Relaxed crystal structures

Er3GaTe2 (Immm), relaxed in r2SCAN+rVV10:
{"group": "Immm", "cell": {"a": 4.168, "b": 5.985, "c": 13.04}, "sites": [["Er", "2a", 0, 0, 0], ["Er", "4i", 0, 0, 0.3516], ["Ga", "2d", 0.5, 0, 0.5], ["Te", "4j", 0.5, 0, 0.174]]}

InGeTe (P3m1), relaxed in r2SCAN+rVV10:
{"group": "P3m1", "cell": {"a": 4.11, "c": 5.376}, "sites": [["In", "1a", 0, 0, 0], ["Ge", "1b", "1/3", "2/3", 0.3115], ["Te", "1c", "2/3", "1/3", 0.6319]]}
